Relaxed crystal structures

Ba3Nb2O8 (R-3m), relaxed in r2SCAN0:
{"group": "R-3m", "cell": {"a": 6.044, "c": 21.245}, "sites": [["Ba", "3a", 0, 0, 0], ["Ba", "6c", 0, 0, 0.1989], ["Nb", "6c", 0, 0, 0.4054], ["O", "6c", 0, 0, 0.3197], ["O", "18h", 0.1678, 0.8322, 0.101]]}

Sr3Ta2O8 (R-3m), relaxed in r2SCAN:
{"group": "R-3m", "cell": {"a": 5.939, "c": 20.08}, "sites": [["Sr", "3a", 0, 0, 0], ["Sr", "6c", 0, 0, 0.1941], ["Ta", "6c", 0, 0, 0.4039], ["O", "6c", 0, 0, 0.3127], ["O", "18h", 0.1631, 0.8369, 0.1007]]}

Ca3Nb2O8 (R-3m), relaxed in r2SCAN:
{"group": "R-3m", "cell": {"a": 5.89, "c": 18.718}, "sites": [["Ca", "3a", 0, 0, 0], ["Ca", "6c", 0, 0, 0.186], ["Nb", "6c", 0, 0, 0.4009], ["O", "6c", 0, 0, 0.304], ["O", "18h", 0.1603, 0.8397, 0.0983]]}
